Relaxed point defects in Be2SnGeP4 (I-4)

Each is one defect in a periodic cell, named by the atoms that it adds and removes. Nearby atoms may have rearranged, and its site needn't be the most stable one. Unless it was free, the lattice is the bulk crystal's, which may come from another functional.

One P vacancy (Be12Ge6P23Sn6, charge +1), relaxed in r2SCAN:
47
Lattice="2.6484 -7.9452 -5.3221 2.6484 7.9452 -5.3221 7.9452 -2.6484 5.3221" pbc="T T T"
Be 5.328 -2.688 -7.949
Be 5.071 2.944 -7.767
P 6.728 -1.411 -6.821
P 3.898 1.515 -6.714
P 3.957 -3.898 -6.582
Be 7.93 -2.64 -5.382
Be 2.694 -2.658 -5.345
Sn 5.325 0.007 -5.334
Sn 10.566 -0.007 -5.326
Be 7.936 2.648 -5.329
Sn 5.294 5.303 -5.284
Sn 5.219 -5.566 -5.046
P 6.796 -3.908 -3.959
P 3.795 -1.4 -3.952
P 9.046 -1.406 -3.954
P 12.142 -3.905 -3.91
P 6.798 1.418 -3.922
P 3.769 3.88 -3.929
Ge 5.38 -7.814 -2.789
Be 7.986 -5.257 -2.674
Ge 5.318 -2.633 -2.678
Ge 10.585 -2.634 -2.688
Be 2.692 0.009 -2.673
Be 7.944 0.007 -2.683
Ge 10.553 2.66 -2.677
Be 7.932 5.291 -2.668
Ge 5.266 2.647 -2.621
P 9.32 -9.436 -1.416
P 6.582 -6.375 -1.391
P 9.39 -4.167 -1.388
P 4.053 -4.149 -1.387
P 1.28 -1.147 -1.418
P 6.59 -1.137 -1.4
P 9.338 1.134 -1.391
P 6.546 4.177 -1.393
P 4.043 1.105 -1.331
Be 10.363 5.054 -0.246
Sn 7.98 -2.646 -0.002
Be 5.358 -0.018 -0.037
Be 10.59 0.01 -0.009
Sn 7.935 2.649 -0.004
P 9.441 -6.506 1.346
P 4.214 -1.23 1.347
P 6.411 -4.024 1.361
P 9.493 -1.245 1.391
P 6.449 1.24 1.398
Ge 7.988 0.009 2.666

One P vacancy (Be12Ge6P23Sn6, charge -1), loosely relaxed in r2SCAN:
47
Lattice="2.6484 -7.9452 -5.3221 2.6484 7.9452 -5.3221 7.9452 -2.6484 5.3221" pbc="T T T"
Be 5.349 -2.642 -7.966
Be 5.148 2.894 -7.8
P 3.948 -3.75 -6.737
P 6.756 -1.576 -6.669
P 3.951 1.491 -6.703
Be 2.68 -2.644 -5.387
Be 7.906 -2.748 -5.297
Sn 5.367 -0.054 -5.326
Sn 10.565 0.001 -5.327
Be 2.691 2.655 -5.327
Sn 4.915 -5.546 -5.141
P 6.721 -4.02 -3.983
P 3.778 -1.404 -3.954
P 12.191 -3.832 -3.937
P 9.06 -1.434 -3.942
P 6.821 1.412 -3.925
P 3.811 3.896 -3.934
Ge 5.133 -7.844 -2.761
Be 7.918 -5.307 -2.67
Ge 5.325 -2.666 -2.713
Ge 10.605 -2.636 -2.674
Be 2.705 0.028 -2.676
Be 7.957 -0.003 -2.675
Ge 5.286 2.632 -2.61
P 9.344 -9.412 -1.425
P 6.564 -6.446 -1.382
P 4.083 -4.16 -1.375
P 9.343 -4.165 -1.407
P 1.319 -1.126 -1.4
P 6.542 -1.119 -1.408
P 9.378 1.135 -1.386
P 6.577 4.171 -1.376
P 3.99 1.171 -1.327
Be 5.342 -5.321 -0.008
Sn 7.957 -2.623 -0.015
Be 5.28 0 -0.036
Sn 7.982 2.666 0.007
Sn 2.714 -2.62 0.057
P 9.484 -6.526 1.354
P 6.44 -4.036 1.381
P 4.205 -1.21 1.423
P 9.484 -1.224 1.383
P 6.43 1.257 1.353
Be 5.304 -2.646 2.638
Ge 7.976 0.076 2.645
Ge 7.964 -5.279 2.654
Be 7.836 -2.738 5.115

One Be vacancy (Be11Ge6P24Sn6, charge -2), relaxed in r2SCAN:
47
Lattice="2.6484 -7.9452 -5.3221 2.6484 7.9452 -5.3221 7.9452 -2.6484 5.3221" pbc="T T T"
Be 5.301 -2.659 -7.986
P 3.907 -3.788 -6.684
P 6.69 -1.518 -6.704
P 3.902 1.538 -6.748
Sn 5.253 0.024 -5.351
Sn 5.267 -5.34 -5.264
Be 7.938 -2.649 -5.329
P 6.814 1.41 -3.961
P 3.786 3.901 -3.961
P 3.756 -6.718 -3.899
P 6.811 -3.889 -3.931
P 12.107 -3.893 -3.927
P 3.787 -1.411 -3.935
P 9.085 -1.403 -3.95
Ge 5.283 -7.949 -2.705
Be 7.926 -5.312 -2.667
Be 2.658 -0.011 -2.662
Be 7.963 0.012 -2.689
Ge 5.296 2.65 -2.677
Ge 5.292 -2.652 -2.619
Ge 10.59 -2.634 -2.618
P 9.342 -9.462 -1.353
P 6.538 -6.445 -1.389
P 4.045 -4.187 -1.431
P 9.32 -4.187 -1.388
P 1.257 -1.135 -1.381
P 6.583 -1.103 -1.394
P 4.053 1.139 -1.381
P 9.353 1.146 -1.399
P 6.548 4.166 -1.38
Sn 7.976 -7.889 0.039
Be 5.293 -5.265 -0.034
Be 10.56 -5.302 0.002
Sn 2.706 -2.669 -0.042
Sn 7.946 -2.649 0.005
Be 0.038 -0.01 0.003
Be 5.309 -0.011 -0.015
Be 10.599 -0.027 -0.031
Sn 7.955 2.643 0.006
P 9.486 -6.534 1.424
P 6.405 -4.033 1.389
P 4.186 -1.257 1.392
P 9.467 -1.238 1.393
P 6.425 1.235 1.388
Ge 7.969 -5.286 2.609
Be 5.305 -2.641 2.667
Ge 7.943 -0.005 2.684

One Be vacancy (Be11Ge6P24Sn6, charge -1, atomic moments summing to 0.6 μB), loosely relaxed in r2SCAN:
47
Lattice="2.6484 -7.9452 -5.3221 2.6484 7.9452 -5.3221 7.9452 -2.6484 5.3221" pbc="T T T"
Be 5.306 -2.659 -7.991
Ge 7.932 -0.008 -7.969
P 3.93 1.524 -6.784
P 3.911 -3.78 -6.696
P 6.682 -1.527 -6.69
Be 2.675 2.621 -5.357
Sn 5.295 -5.299 -5.288
Be 7.944 -2.655 -5.325
Be 2.65 -2.641 -5.327
Sn 5.248 0.023 -5.344
P 3.787 -6.76 -3.966
P 6.807 1.412 -3.957
P 3.788 3.892 -3.96
P 6.816 -3.881 -3.917
P 12.093 -3.91 -3.925
P 3.793 -1.408 -3.923
P 9.077 -1.409 -3.941
Be 7.933 -5.31 -2.662
Be 2.658 -0.004 -2.658
Be 7.96 0.014 -2.69
Ge 5.296 2.65 -2.67
Be 7.94 5.302 -2.653
Ge 5.3 -2.641 -2.607
Ge 10.586 -2.644 -2.621
P 4.039 -4.193 -1.455
P 9.325 -9.457 -1.373
P 6.54 -6.426 -1.379
P 9.319 -4.193 -1.379
P 1.267 -1.123 -1.364
P 6.583 -1.093 -1.386
P 4.052 1.132 -1.377
P 9.357 1.134 -1.395
P 6.548 4.165 -1.381
Sn 7.954 -7.905 0.035
Be 5.286 -5.266 -0.021
Sn 2.706 -2.681 -0.033
Sn 7.949 -2.643 0.001
Be 5.311 -0.004 -0.005
Sn 7.949 2.633 -0.001
Be 10.563 5.274 -0.003
P 9.476 -6.507 1.388
P 6.405 -4.029 1.38
P 4.169 -1.242 1.388
P 9.478 -1.241 1.389
P 6.426 1.237 1.395
Ge 7.956 -5.279 2.652
Ge 7.952 -0.004 2.673

One Ge vacancy (Be12Ge5P24Sn6, charge -4), loosely relaxed in r2SCAN:
47
Lattice="2.6484 -7.9452 -5.3221 2.6484 7.9452 -5.3221 7.9452 -2.6484 5.3221" pbc="T T T"
Be 5.313 -2.661 -8.043
Ge 7.936 -0.02 -7.987
Be 5.292 2.637 -7.962
P 3.935 -3.782 -6.698
P 6.675 -1.515 -6.698
P 3.898 1.532 -6.65
Sn 5.39 -5.401 -5.423
Be 8.014 -2.635 -5.36
Be 2.674 -2.662 -5.333
Sn 10.581 -0.01 -5.317
Be 7.932 2.566 -5.31
Be 2.64 2.74 -5.299
Sn 5.41 0.087 -5.231
Sn 5.189 5.212 -5.206
P 6.815 -3.904 -3.972
P 3.796 -1.398 -3.956
P 3.782 -6.679 -3.937
P 12.11 -3.902 -3.927
P 9.065 -1.383 -3.895
P 6.82 1.465 -3.842
P 3.762 3.838 -3.838
Be 7.964 -5.309 -2.709
Ge 5.278 -2.679 -2.667
Ge 10.623 -2.627 -2.656
Be 7.929 0.04 -2.712
Be 2.677 -0.013 -2.623
Ge 10.562 2.645 -2.629
Be 7.91 5.284 -2.603
P 4.1 1.103 -1.476
P 6.49 4.193 -1.452
P 9.355 -9.448 -1.396
P 6.572 -6.421 -1.413
P 9.353 -4.168 -1.384
P 1.273 -1.142 -1.39
P 6.538 -1.148 -1.393
P 9.286 1.13 -1.375
P 4.022 -4.172 -1.346
Sn 7.862 2.761 -0.091
Sn 7.934 -2.652 0.019
Be 0.009 -0.006 -0.006
Be 5.207 -0.029 -0.046
P 6.431 1.243 1.328
P 9.457 -6.539 1.395
P 6.403 -4.069 1.384
P 4.16 -1.279 1.397
P 9.478 -1.241 1.38
Ge 7.959 0.033 2.645

One Ge vacancy (Be12Ge5P24Sn6, charge -2, atomic moments summing to 1 μB), loosely relaxed in r2SCAN:
47
Lattice="2.6484 -7.9452 -5.3221 2.6484 7.9452 -5.3221 7.9452 -2.6484 5.3221" pbc="T T T"
Ge 7.935 -0.009 -7.983
Be 5.297 2.64 -7.969
Be 5.294 -2.644 -7.95
P 3.906 -3.781 -6.681
P 6.685 -1.503 -6.669
P 3.909 1.512 -6.674
Sn 5.356 -5.379 -5.403
Be 7.971 -2.684 -5.369
Sn 10.595 -0.009 -5.316
Be 7.959 2.629 -5.322
Be 2.644 2.654 -5.301
Be 2.658 7.935 -5.317
Sn 5.353 0.067 -5.218
Sn 5.27 5.249 -5.243
P 6.804 -3.912 -3.962
P 3.779 -6.685 -3.931
P 12.11 -3.914 -3.935
P 3.769 -1.404 -3.94
P 9.069 -1.417 -3.938
P 6.898 1.442 -3.886
P 3.704 3.893 -3.892
Be 7.951 -5.305 -2.698
Ge 5.286 -2.66 -2.673
Ge 10.61 -2.652 -2.651
Be 7.948 0.008 -2.652
Be 2.642 -0.021 -2.621
Ge 10.577 2.64 -2.635
P 4.054 1.151 -1.512
P 6.541 4.181 -1.486
P 9.362 -9.453 -1.383
P 6.563 -6.428 -1.395
P 4.041 -4.171 -1.366
P 9.34 -4.173 -1.387
P 1.257 -1.159 -1.363
P 6.529 -1.132 -1.39
P 9.324 1.125 -1.356
Be 5.22 0.025 -0.073
Sn 7.877 2.717 -0.068
Be 10.596 -5.306 -0.006
Sn 7.937 -2.642 -0.005
P 6.413 1.245 1.34
P 9.458 -6.541 1.401
P 6.435 -4.047 1.384
P 9.457 -1.26 1.395
P 4.174 -1.24 1.391
Ge 7.945 0.029 2.649
Be 5.303 -2.638 2.677

One Ge vacancy (Be12Ge5P24Sn6, charge -3, atomic moments summing to 0.5 μB), loosely relaxed in r2SCAN:
47
Lattice="2.6484 -7.9452 -5.3221 2.6484 7.9452 -5.3221 7.9452 -2.6484 5.3221" pbc="T T T"
Be 5.321 -2.676 -7.988
Ge 7.934 -0.019 -7.985
Be 5.296 2.639 -7.968
P 3.929 -3.786 -6.684
P 6.693 -1.521 -6.681
P 3.893 1.526 -6.674
Sn 5.376 -5.397 -5.399
Be 8.006 -2.659 -5.354
Be 2.665 -2.657 -5.332
Sn 10.587 -0.007 -5.317
Sn 5.362 0.065 -5.255
Be 7.958 2.614 -5.335
Be 2.662 7.931 -5.319
Sn 5.236 5.242 -5.24
P 6.814 -3.905 -3.963
P 3.777 -6.685 -3.928
P 12.126 -3.92 -3.918
P 3.781 -1.398 -3.948
P 9.056 -1.381 -3.911
P 6.854 1.457 -3.915
P 3.731 3.858 -3.912
Be 7.96 -5.308 -2.703
Ge 5.287 -2.664 -2.674
Ge 10.614 -2.64 -2.66
Be 7.91 0.042 -2.665
Be 2.668 -0.006 -2.619
Ge 10.57 2.644 -2.638
Be 7.924 5.285 -2.6
P 4.078 1.127 -1.472
P 6.515 4.164 -1.451
P 9.36 -9.453 -1.383
P 6.57 -6.427 -1.41
P 4.037 -4.165 -1.365
P 9.346 -4.168 -1.386
P 1.266 -1.145 -1.387
P 6.523 -1.136 -1.381
P 9.294 1.138 -1.372
Sn 7.875 2.745 -0.063
Sn 7.939 -2.643 0.011
Be 5.201 -0.006 -0.039
Be 10.571 0.045 0.001
P 6.426 1.242 1.343
P 9.46 -6.542 1.395
P 6.417 -4.051 1.387
P 4.167 -1.272 1.409
P 9.468 -1.246 1.39
Ge 7.954 0.031 2.655

One Ge vacancy (Be12Ge5P24Sn6, charge -1, atomic moments summing to 1.5 μB), loosely relaxed in r2SCAN:
47
Lattice="2.6484 -7.9452 -5.3221 2.6484 7.9452 -5.3221 7.9452 -2.6484 5.3221" pbc="T T T"
Be 5.298 -2.648 -7.966
Ge 7.932 -0.009 -7.987
P 3.906 -3.782 -6.697
P 6.674 -1.51 -6.69
P 3.909 1.516 -6.695
Sn 5.339 -5.326 -5.362
Be 7.932 -2.65 -5.334
Sn 5.333 0.047 -5.258
Sn 10.586 0.002 -5.313
Be 7.928 2.633 -5.316
Be 2.658 2.663 -5.32
Sn 5.268 5.262 -5.272
P 3.776 -1.412 -3.952
P 3.777 -6.697 -3.948
P 6.81 -3.901 -3.939
P 12.113 -3.905 -3.944
P 9.068 -1.409 -3.933
P 6.856 1.406 -3.899
P 3.718 3.917 -3.922
Be 2.65 -5.302 -2.666
Be 7.943 -5.305 -2.676
Ge 5.283 -2.658 -2.663
Ge 10.606 -2.651 -2.653
Be 2.646 -0.015 -2.681
Be 7.942 0.005 -2.657
Ge 10.585 2.65 -2.651
P 9.346 -9.453 -1.383
P 6.539 -6.43 -1.386
P 4.034 -4.17 -1.372
P 9.347 -4.18 -1.388
P 1.262 -1.135 -1.379
P 6.555 -1.146 -1.388
P 4.032 1.067 -1.403
P 9.336 1.13 -1.38
P 6.581 4.253 -1.371
Be 10.598 -5.312 -0.012
Sn 7.947 -2.655 -0.002
Be 5.298 -0.006 -0.031
Sn 7.908 2.671 -0.04
P 9.46 -6.538 1.391
P 6.426 -4.054 1.381
P 4.167 -1.24 1.379
P 9.466 -1.246 1.378
P 6.421 1.242 1.37
Be 5.299 -2.644 2.653
Ge 7.951 0.012 2.652
Be 7.947 -2.658 5.309

One Sn vacancy (Be12Ge6P24Sn5, charge -4), loosely relaxed in r2SCAN:
47
Lattice="2.6484 -7.9452 -5.3221 2.6484 7.9452 -5.3221 7.9452 -2.6484 5.3221" pbc="T T T"
Be 5.379 -2.608 -7.947
Ge 7.861 -0.101 -7.898
Be 5.238 2.594 -7.938
P 3.916 -3.764 -6.698
P 6.562 -1.407 -6.576
P 4.005 1.422 -6.592
Be 7.878 -2.608 -5.389
Be 2.708 2.626 -5.392
Sn 5.309 -5.312 -5.318
Be 2.683 -2.596 -5.292
Sn 10.567 0.004 -5.298
Be 7.9 2.572 -5.295
Sn 5.314 5.261 -5.323
P 3.901 -1.294 -4.075
P 6.7 1.29 -4.052
P 3.783 -6.717 -3.93
P 6.801 -3.876 -3.937
P 12.114 -3.876 -3.914
P 9.043 -1.421 -3.949
P 3.777 3.88 -3.936
Ge 5.388 2.593 -2.754
Be 7.941 -5.292 -2.673
Ge 5.193 -2.589 -2.738
Be 2.715 -0.069 -2.737
Be 7.898 0.051 -2.738
Be 7.93 5.291 -2.676
Ge 10.652 -2.538 -2.589
P 9.337 -9.459 -1.385
P 6.537 -6.445 -1.403
P 4.059 -4.196 -1.385
P 9.359 -4.162 -1.396
P 1.272 -1.137 -1.394
P 6.549 -1.135 -1.417
P 4.061 1.137 -1.412
P 9.345 1.122 -1.383
P 6.516 4.194 -1.378
Sn 7.94 -2.651 -0.017
Be 0.009 -0.013 -0.007
Be 5.305 -0.01 -0.042
Sn 7.96 2.692 -0.024
P 9.487 -6.531 1.373
P 6.412 -4.073 1.368
P 4.169 -1.233 1.368
P 9.483 -1.246 1.366
P 6.444 1.246 1.365
Ge 7.947 -5.306 2.651
Ge 7.973 0.004 2.662

One Sn vacancy (Be12Ge6P24Sn5, charge -2, atomic moments summing to 1 μB), loosely relaxed in r2SCAN:
47
Lattice="2.6484 -7.9452 -5.3221 2.6484 7.9452 -5.3221 7.9452 -2.6484 5.3221" pbc="T T T"
Be 5.326 -2.61 -7.961
Ge 7.903 -0.039 -7.958
Be 5.284 2.626 -7.99
P 3.908 -3.76 -6.698
P 6.628 -1.434 -6.658
P 3.978 1.489 -6.681
Be 7.901 2.586 -5.354
Sn 5.315 -5.285 -5.315
Be 2.721 -2.563 -5.3
Be 7.885 -2.608 -5.34
Sn 10.591 0.009 -5.309
Be 2.685 2.592 -5.331
Sn 5.301 5.269 -5.341
P 3.784 -6.702 -3.957
P 3.93 -1.256 -4.037
P 6.784 1.36 -3.958
P 6.807 -3.866 -3.921
P 12.114 -3.894 -3.943
P 9.071 -1.423 -3.946
P 3.761 3.889 -3.944
Be 7.954 -5.28 -2.671
Ge 5.21 -2.587 -2.724
Be 2.698 -0.072 -2.707
Be 7.906 -0.034 -2.697
Ge 5.282 2.603 -2.702
Be 7.923 5.287 -2.681
Ge 10.643 -2.604 -2.624
P 9.331 -9.461 -1.394
P 6.555 -6.435 -1.407
P 4.052 -4.185 -1.401
P 9.365 -4.163 -1.382
P 6.54 -1.156 -1.387
P 1.254 -1.136 -1.384
P 4.034 1.114 -1.382
P 9.345 1.091 -1.406
P 6.502 4.174 -1.405
Sn 7.933 -2.67 0.005
Be 5.301 -0.015 -0.024
Sn 7.944 2.659 -0.02
P 9.498 -6.514 1.361
P 6.401 -4.096 1.389
P 9.47 -1.269 1.396
P 4.159 -1.246 1.368
P 6.426 1.243 1.373
Ge 7.963 -5.314 2.66
Ge 7.958 0.008 2.66
Be 7.942 -2.655 5.305

One Sn vacancy (Be12Ge6P24Sn5, charge -3, atomic moments summing to 0.5 μB), relaxed in r2SCAN:
47
Lattice="2.6484 -7.9452 -5.3221 2.6484 7.9452 -5.3221 7.9452 -2.6484 5.3221" pbc="T T T"
Be 5.324 -2.618 -7.97
Be 5.281 2.61 -7.962
Ge 7.9 -0.042 -7.947
P 3.901 -3.764 -6.697
P 6.608 -1.444 -6.661
P 3.996 1.435 -6.654
Sn 5.326 -5.29 -5.33
Be 2.686 -2.593 -5.285
Be 7.878 -2.595 -5.329
Sn 10.577 0.003 -5.299
Be 2.717 2.6 -5.332
Be 7.9 2.578 -5.286
Sn 5.305 5.256 -5.33
P 3.895 -1.294 -4.069
P 3.789 -6.701 -3.954
P 6.708 1.286 -4.043
P 6.798 -3.868 -3.918
P 12.103 -3.885 -3.939
P 9.05 -1.404 -3.927
P 3.786 3.878 -3.923
Be 7.943 -5.288 -2.667
Ge 5.191 -2.578 -2.73
Be 2.714 -0.069 -2.726
Be 7.9 0.051 -2.717
Ge 5.384 2.584 -2.748
Be 7.926 5.291 -2.669
Ge 10.628 -2.588 -2.619
P 9.339 -9.459 -1.389
P 6.542 -6.432 -1.389
P 4.066 -4.192 -1.381
P 9.352 -4.164 -1.383
P 1.271 -1.136 -1.39
P 6.543 -1.132 -1.409
P 4.062 1.134 -1.409
P 9.367 1.1 -1.382
P 6.494 4.207 -1.381
Sn 7.93 -2.65 -0.003
Be 5.299 -0.009 -0.036
Sn 7.945 2.674 -0.034
P 9.488 -6.535 1.375
P 6.409 -4.079 1.383
P 9.48 -1.258 1.385
P 4.162 -1.242 1.37
P 6.432 1.248 1.367
Ge 7.956 -5.309 2.658
Ge 7.964 0.007 2.654
Be 7.952 -2.659 5.306

One Sn vacancy (Be12Ge6P24Sn5, charge -1, atomic moments summing to 0.5 μB), relaxed in r2SCAN:
47
Lattice="2.6484 -7.9452 -5.3221 2.6484 7.9452 -5.3221 7.9452 -2.6484 5.3221" pbc="T T T"
Be 5.299 -2.631 -7.99
Ge 7.933 -0.022 -7.979
Be 5.305 2.626 -7.982
P 3.909 -3.763 -6.705
P 6.714 -1.552 -6.732
P 3.918 1.544 -6.686
Be 7.883 2.585 -5.351
Sn 5.314 -5.284 -5.316
Be 2.716 -2.575 -5.325
Be 7.916 -2.624 -5.294
Sn 10.595 0.01 -5.304
Be 2.664 2.609 -5.287
Sn 5.294 5.273 -5.337
P 3.893 -1.265 -4.036
P 6.743 1.321 -3.996
P 3.782 -6.707 -3.948
P 6.81 -3.871 -3.913
P 12.107 -3.883 -3.94
P 9.072 -1.406 -3.932
P 3.777 3.878 -3.928
Be 7.946 -5.288 -2.665
Ge 5.247 -2.572 -2.717
Be 2.701 -0.033 -2.701
Be 7.898 -0.011 -2.7
Ge 5.314 2.589 -2.703
Ge 10.596 2.632 -2.666
Be 7.929 5.289 -2.68
Ge 10.622 -2.61 -2.625
P 9.329 -9.465 -1.386
P 6.548 -6.433 -1.393
P 4.058 -4.164 -1.411
P 9.356 -4.164 -1.386
P 1.26 -1.134 -1.401
P 6.549 -1.138 -1.382
P 4.042 1.125 -1.38
P 9.34 1.093 -1.405
P 6.508 4.18 -1.408
Sn 7.93 -2.667 0.009
Be 5.307 -0.002 -0.02
Sn 7.939 2.654 -0.021
P 9.501 -6.518 1.376
P 6.393 -4.095 1.381
P 9.458 -1.26 1.403
P 4.17 -1.249 1.363
P 6.427 1.246 1.386
Ge 7.951 0.003 2.67
Be 7.948 -2.655 5.301

One interstitial P atom (Be12Ge6P25Sn6, charge +1), loosely relaxed in r2SCAN:
49
Lattice="2.6484 -7.9452 -5.3221 2.6484 7.9452 -5.3221 7.9452 -2.6484 5.3221" pbc="T T T"
Be 5.355 -2.557 -8.028
P 4.004 -3.597 -6.684
P 6.719 -1.457 -6.735
P 3.912 1.536 -6.708
Be 7.95 -2.593 -5.36
Be 7.902 2.561 -5.389
Sn 5.321 -5.212 -5.322
Be 2.658 -2.592 -5.328
Sn 5.267 -0.009 -5.319
Be 2.662 2.637 -5.329
P 3.731 -6.617 -3.992
P 12.113 -3.826 -3.958
P 9.069 -1.393 -3.953
P 6.792 1.378 -3.951
P 3.765 3.922 -3.956
P 6.843 -3.824 -3.933
P 3.754 -1.385 -3.911
Be 7.987 -5.201 -2.657
Ge 5.3 -2.607 -2.654
Be 2.623 0.001 -2.651
Be 7.933 -0.012 -2.671
Ge 5.224 2.598 -2.715
Be 7.93 4.376 -2.724
Ge 5.208 -7.793 -2.641
Be 2.675 -5.299 -2.649
Ge 10.585 -2.619 -2.646
Ge 10.723 2.493 -2.603
P 6.55 -6.351 -1.432
P 4.07 -4.14 -1.362
P 1.238 -1.133 -1.384
P 6.537 -1.094 -1.38
P 9.345 1.075 -1.364
P 3.988 1.16 -1.413
P 6.443 4.041 -1.356
P 9.448 -9.156 -1.334
P 9.326 -4.089 -1.327
Be 5.342 0.171 -0.112
Sn 2.664 -2.627 0.021
Sn 7.989 2.647 0.01
Sn 7.882 -7.821 0.063
Sn 7.876 -2.581 0.127
P 6.62 -4.446 1.301
P 4.041 -0.876 1.255
P 9.576 -6.58 1.386
P 9.494 -1.191 1.432
P 6.454 1.328 1.397
P 5.823 -1.7 2.101
Ge 8.09 0.227 2.664
Be 7.927 -2.64 5.275

One interstitial P atom (Be12Ge6P25Sn6, charge +3), loosely relaxed in r2SCAN:
49
Lattice="2.6484 -7.9452 -5.3221 2.6484 7.9452 -5.3221 7.9452 -2.6484 5.3221" pbc="T T T"
P 6.219 -0.751 -9.64
Be 5.358 -2.651 -7.944
Be 5.243 2.73 -7.912
P 3.894 -3.732 -6.667
P 3.916 1.585 -6.658
P 6.715 -1.459 -6.645
Sn 5.359 -5.234 -5.348
Be 2.666 -2.579 -5.308
Be 7.959 -2.64 -5.313
Sn 5.292 0.051 -5.266
Be 2.649 2.684 -5.309
Sn 10.614 0.064 -5.226
P 11.992 -3.882 -3.917
P 6.83 -3.849 -3.911
P 3.762 -1.363 -3.895
P 9.046 -1.358 -3.932
P 6.829 1.454 -3.925
P 3.78 3.914 -3.937
P 3.911 -6.61 -3.746
Ge 5.316 -2.593 -2.658
Be 7.918 0.032 -2.672
Be 2.677 0.108 -2.657
Ge 10.504 2.635 -2.69
Ge 5.302 2.685 -2.669
Be 7.995 -5.214 -2.649
Ge 10.54 -2.5 -2.586
Ge 5.478 -7.884 -2.464
P 9.21 -9.307 -1.521
P 4.13 -4.18 -1.41
P 9.378 -4.107 -1.368
P 1.273 -1.126 -1.387
P 6.557 -1.09 -1.375
P 9.341 1.113 -1.386
P 4.075 1.169 -1.38
P 6.533 4.238 -1.416
P 6.67 -6.312 -1.289
Be 10.06 5.078 -0.481
Sn 7.851 2.6 -0.119
Be 5.325 -5.271 0.018
Sn 2.749 -2.723 0.015
Sn 7.957 -2.594 0.014
Be 5.327 0.054 -0.027
P 9.511 -6.452 1.432
P 6.417 -3.992 1.385
P 4.176 -1.154 1.357
P 9.477 -1.193 1.399
P 6.412 1.306 1.404
Be 5.238 -2.599 2.587
Ge 7.982 0.087 2.626

One interstitial P atom (Be12Ge6P25Sn6, charge -1), loosely relaxed in r2SCAN:
49
Lattice="2.6484 -7.9452 -5.3221 2.6484 7.9452 -5.3221 7.9452 -2.6484 5.3221" pbc="T T T"
Be 5.266 -2.643 -7.997
P 3.986 1.561 -6.816
P 6.682 -1.511 -6.712
P 3.882 -3.681 -6.625
Be 7.953 -2.638 -5.351
Be 2.744 2.64 -5.426
Sn 5.296 -5.27 -5.338
Be 2.649 -2.572 -5.313
Sn 5.284 0.033 -5.328
Sn 10.562 0.026 -5.29
Be 7.909 2.668 -5.323
Sn 5.273 5.274 -5.303
P 3.782 -6.684 -3.973
P 12.121 -3.881 -3.965
P 8.79 -6.545 -3.908
P 6.78 -3.827 -3.949
P 3.793 -1.368 -3.905
P 9.048 -1.395 -3.931
P 6.817 1.417 -3.929
P 3.739 3.866 -3.927
Ge 5.281 -7.927 -2.666
Be 2.704 -5.252 -2.741
Be 7.807 -5.181 -2.67
Ge 5.314 -2.59 -2.652
Ge 10.602 -2.638 -2.691
Be 7.963 0.024 -2.651
Be 2.747 -0.065 -2.553
Ge 5.306 2.668 -2.645
Ge 10.289 -7.654 -2.461
P 9.362 -4.245 -1.508
P 9.404 1.184 -1.463
P 6.51 -6.397 -1.365
P 4.047 -4.146 -1.404
P 1.263 -1.118 -1.379
P 4.076 1.142 -1.362
P 6.576 4.169 -1.367
P 9.299 -9.448 -1.349
P 6.617 -1.1 -1.312
Sn 7.991 -2.776 -0.08
Be 5.295 0.002 0.023
Sn 7.948 2.568 0.055
P 8.623 -0.063 0.946
P 9.893 -1.771 1.074
P 9.49 -6.493 1.346
P 6.401 -4.013 1.357
P 4.152 -1.234 1.384
Ge 7.953 -5.245 2.597
Be 5.284 -2.624 2.653
Be 7.947 -2.636 5.298

One interstitial P atom (Be12Ge6P25Sn6, charge -3), loosely relaxed in r2SCAN:
49
Lattice="2.6484 -7.9452 -5.3221 2.6484 7.9452 -5.3221 7.9452 -2.6484 5.3221" pbc="T T T"
Be 5.339 -2.627 -7.867
Ge 7.997 0.005 -7.88
P 3.981 -3.795 -6.575
P 6.769 -1.548 -6.605
P 3.903 1.618 -6.627
Be 8.024 -2.711 -5.304
Be 2.705 -2.646 -5.317
Sn 5.301 0.021 -5.321
Be 2.68 7.888 -5.295
Sn 5.325 -5.332 -5.195
Be 7.87 2.701 -5.248
Sn 5.309 5.415 -5.151
P 9.117 -1.439 -3.977
P 3.592 3.968 -3.989
P 6.89 -3.925 -3.874
P 3.782 -1.383 -3.918
P 6.75 1.453 -3.905
P 3.783 -6.752 -3.848
P 10.828 -5.497 -3.756
P 12.215 -3.842 -3.776
P 8.576 -7.11 -3.49
Be 8.005 -0.02 -2.777
Be 2.623 0.037 -2.68
Ge 5.154 2.783 -2.746
Be 2.666 -5.27 -2.617
Ge 5.31 -2.66 -2.643
Ge 10.66 -2.572 -2.617
Be 7.867 -5.321 -2.528
P 9.429 1.083 -1.559
P 6.607 -1.112 -1.451
P 6.517 4.258 -1.507
P 9.408 -4.208 -1.426
P 1.281 -1.105 -1.384
P 4.009 1.186 -1.424
P 9.417 -9.521 -1.299
P 4.008 -4.118 -1.325
P 6.478 -6.371 -1.216
Sn 7.306 2.02 -0.627
Be 5.462 0.211 -0.21
Sn 7.996 -7.944 0.004
Sn 7.982 -2.652 -0.025
Be 10.512 0.05 -0.025
P 9.529 -6.518 1.371
P 6.432 -4.012 1.397
P 9.454 -1.211 1.373
P 4.42 -0.984 1.458
Ge 7.994 -5.269 2.645
Be 5.37 -2.583 2.677
Ge 7.975 0.071 2.703
